Relaxed structures from a DFT study of Cu on Ta's site in Ta (Im-3m)

They can include metastable forms and reference structures, such as a clean host or a free molecule. Learned potentials proposed many of the starting structures, and made any amorphous part.

A periodic cell (CuTa215), relaxed in r2SCAN:
216
Lattice="-9.9163 9.9163 9.9163 9.9163 -9.9163 9.9163 9.9163 9.9163 -9.9163" pbc="T T T"
Ta 8.275 8.275 -8.275
Ta 6.616 6.616 -6.616
Ta 9.916 6.623 -6.623
Ta 6.623 9.916 -6.623
Ta 4.958 4.958 -4.958
Ta 8.266 4.961 -4.961
Ta 11.566 4.961 -4.961
Ta 4.961 8.266 -4.961
Ta 8.267 8.267 -4.972
Ta 4.961 11.566 -4.961
Ta 3.3 3.3 -3.3
Ta 6.606 3.303 -3.303
Ta 9.916 3.307 -3.307
Ta 13.226 3.303 -3.303
Ta 3.303 6.606 -3.303
Ta 6.613 6.613 -3.31
Ta 9.916 6.613 -3.309
Ta 3.307 9.916 -3.307
Ta 6.613 9.916 -3.309
Ta 3.303 13.226 -3.303
Ta 8.263 1.654 -1.654
Ta 11.569 1.654 -1.654
Ta 8.262 4.958 -1.654
Ta 11.57 4.958 -1.654
Ta 1.654 8.263 -1.654
Ta 4.958 8.262 -1.654
Ta 8.263 8.263 -1.653
Ta 1.654 11.569 -1.654
Ta 4.958 11.57 -1.654
Ta 1.642 1.642 -1.642
Ta 4.944 1.65 -1.65
Ta 14.888 1.65 -1.65
Ta 1.65 4.944 -1.65
Ta 4.955 4.955 -1.65
Ta 1.65 14.888 -1.65
Cu 0 0 0
Ta 3.317 0 0
Ta 6.622 0 0
Ta 9.916 0 0
Ta 13.211 0 0
Ta 16.516 0 0
Ta 0 3.317 0
Ta 3.294 3.294 0
Ta 6.607 3.303 0
Ta 9.916 3.307 0
Ta 13.226 3.303 0
Ta 0 6.622 0
Ta 3.303 6.607 0
Ta 6.61 6.61 0
Ta 9.916 6.609 0
Ta 0 9.916 0
Ta 3.307 9.916 0
Ta 6.609 9.916 0
Ta 0 13.211 0
Ta 3.303 13.226 0
Ta 0 16.516 0
Ta 1.642 -1.642 1.642
Ta 4.944 -1.65 1.65
Ta 14.888 -1.65 1.65
Ta -1.642 1.642 1.642
Ta 1.642 1.642 1.642
Ta 4.944 1.65 1.65
Ta 14.888 1.65 1.65
Ta -1.65 4.944 1.65
Ta 1.65 4.944 1.65
Ta 4.955 4.955 1.65
Ta -1.65 14.888 1.65
Ta 1.65 14.888 1.65
Ta 8.263 -1.654 1.654
Ta 11.569 -1.654 1.654
Ta 8.263 1.654 1.654
Ta 11.569 1.654 1.654
Ta 8.262 4.958 1.654
Ta 11.57 4.958 1.654
Ta -1.654 8.263 1.654
Ta 1.654 8.263 1.654
Ta 4.958 8.262 1.654
Ta 8.263 8.263 1.653
Ta -1.654 11.569 1.654
Ta 1.654 11.569 1.654
Ta 4.958 11.57 1.654
Ta 3.3 -3.3 3.3
Ta 6.606 -3.303 3.303
Ta 9.916 -3.307 3.307
Ta 13.226 -3.303 3.303
Ta 0 0 3.317
Ta 3.294 0 3.294
Ta 6.607 0 3.303
Ta 9.916 0 3.307
Ta 13.226 0 3.303
Ta -3.3 3.3 3.3
Ta 0 3.294 3.294
Ta 3.3 3.3 3.3
Ta 6.606 3.303 3.303
Ta 9.916 3.307 3.307
Ta 13.226 3.303 3.303
Ta -3.303 6.606 3.303
Ta 0 6.607 3.303
Ta 3.303 6.606 3.303
Ta 6.613 6.613 3.31
Ta 9.916 6.613 3.309
Ta -3.307 9.916 3.307
Ta 0 9.916 3.307
Ta 3.307 9.916 3.307
Ta 6.613 9.916 3.309
Ta -3.303 13.226 3.303
Ta 0 13.226 3.303
Ta 3.303 13.226 3.303
Ta 1.65 -1.65 4.944
Ta -1.65 1.65 4.944
Ta 1.65 1.65 4.944
Ta 4.958 -4.958 4.958
Ta 8.266 -4.961 4.961
Ta 11.566 -4.961 4.961
Ta 8.262 -1.654 4.958
Ta 11.57 -1.654 4.958
Ta 4.955 -1.65 4.955
Ta 4.955 1.65 4.955
Ta 8.262 1.654 4.958
Ta 11.57 1.654 4.958
Ta -4.958 4.958 4.958
Ta -1.65 4.955 4.955
Ta 1.65 4.955 4.955
Ta 4.958 4.958 4.958
Ta 8.266 4.961 4.961
Ta 11.566 4.961 4.961
Ta -4.961 8.266 4.961
Ta -1.654 8.262 4.958
Ta 1.654 8.262 4.958
Ta 4.961 8.266 4.961
Ta 8.267 8.267 4.972
Ta -4.961 11.566 4.961
Ta -1.654 11.57 4.958
Ta 1.654 11.57 4.958
Ta 4.961 11.566 4.961
Ta 6.616 -6.616 6.616
Ta 9.916 -6.623 6.623
Ta 3.303 -3.303 6.606
Ta 6.613 -3.31 6.613
Ta 9.916 -3.309 6.613
Ta 0 0 6.622
Ta 3.303 0 6.607
Ta 6.61 0 6.61
Ta 9.916 0 6.609
Ta -3.303 3.303 6.606
Ta 0 3.303 6.607
Ta 3.303 3.303 6.606
Ta 6.613 3.31 6.613
Ta 9.916 3.309 6.613
Ta -6.616 6.616 6.616
Ta -3.31 6.613 6.613
Ta 0 6.61 6.61
Ta 3.31 6.613 6.613
Ta 6.616 6.616 6.616
Ta 9.916 6.623 6.623
Ta -6.623 9.916 6.623
Ta -3.309 9.916 6.613
Ta 0 9.916 6.609
Ta 3.309 9.916 6.613
Ta 6.623 9.916 6.623
Ta 8.275 -8.275 8.275
Ta 4.961 -4.961 8.266
Ta 8.267 -4.972 8.267
Ta 1.654 -1.654 8.263
Ta 4.958 -1.654 8.262
Ta 8.263 -1.653 8.263
Ta -1.654 1.654 8.263
Ta 1.654 1.654 8.263
Ta 4.958 1.654 8.262
Ta 8.263 1.653 8.263
Ta -4.961 4.961 8.266
Ta -1.654 4.958 8.262
Ta 1.654 4.958 8.262
Ta 4.961 4.961 8.266
Ta 8.267 4.972 8.267
Ta -8.275 8.275 8.275
Ta -4.972 8.267 8.267
Ta -1.653 8.263 8.263
Ta 1.653 8.263 8.263
Ta 4.972 8.267 8.267
Ta 8.275 8.275 8.275
Ta 6.623 -6.623 9.916
Ta 3.307 -3.307 9.916
Ta 6.613 -3.309 9.916
Ta 0 0 9.916
Ta 3.307 0 9.916
Ta 6.609 0 9.916
Ta -3.307 3.307 9.916
Ta 0 3.307 9.916
Ta 3.307 3.307 9.916
Ta 6.613 3.309 9.916
Ta -6.623 6.623 9.916
Ta -3.309 6.613 9.916
Ta 0 6.609 9.916
Ta 3.309 6.613 9.916
Ta 6.623 6.623 9.916
Ta 4.961 -4.961 11.566
Ta 1.654 -1.654 11.569
Ta 4.958 -1.654 11.57
Ta -1.654 1.654 11.569
Ta 1.654 1.654 11.569
Ta 4.958 1.654 11.57
Ta -4.961 4.961 11.566
Ta -1.654 4.958 11.57
Ta 1.654 4.958 11.57
Ta 4.961 4.961 11.566
Ta 3.303 -3.303 13.226
Ta 0 0 13.211
Ta 3.303 0 13.226
Ta -3.303 3.303 13.226
Ta 0 3.303 13.226
Ta 3.303 3.303 13.226
Ta 1.65 -1.65 14.888
Ta -1.65 1.65 14.888
Ta 1.65 1.65 14.888
Ta 0 0 16.516
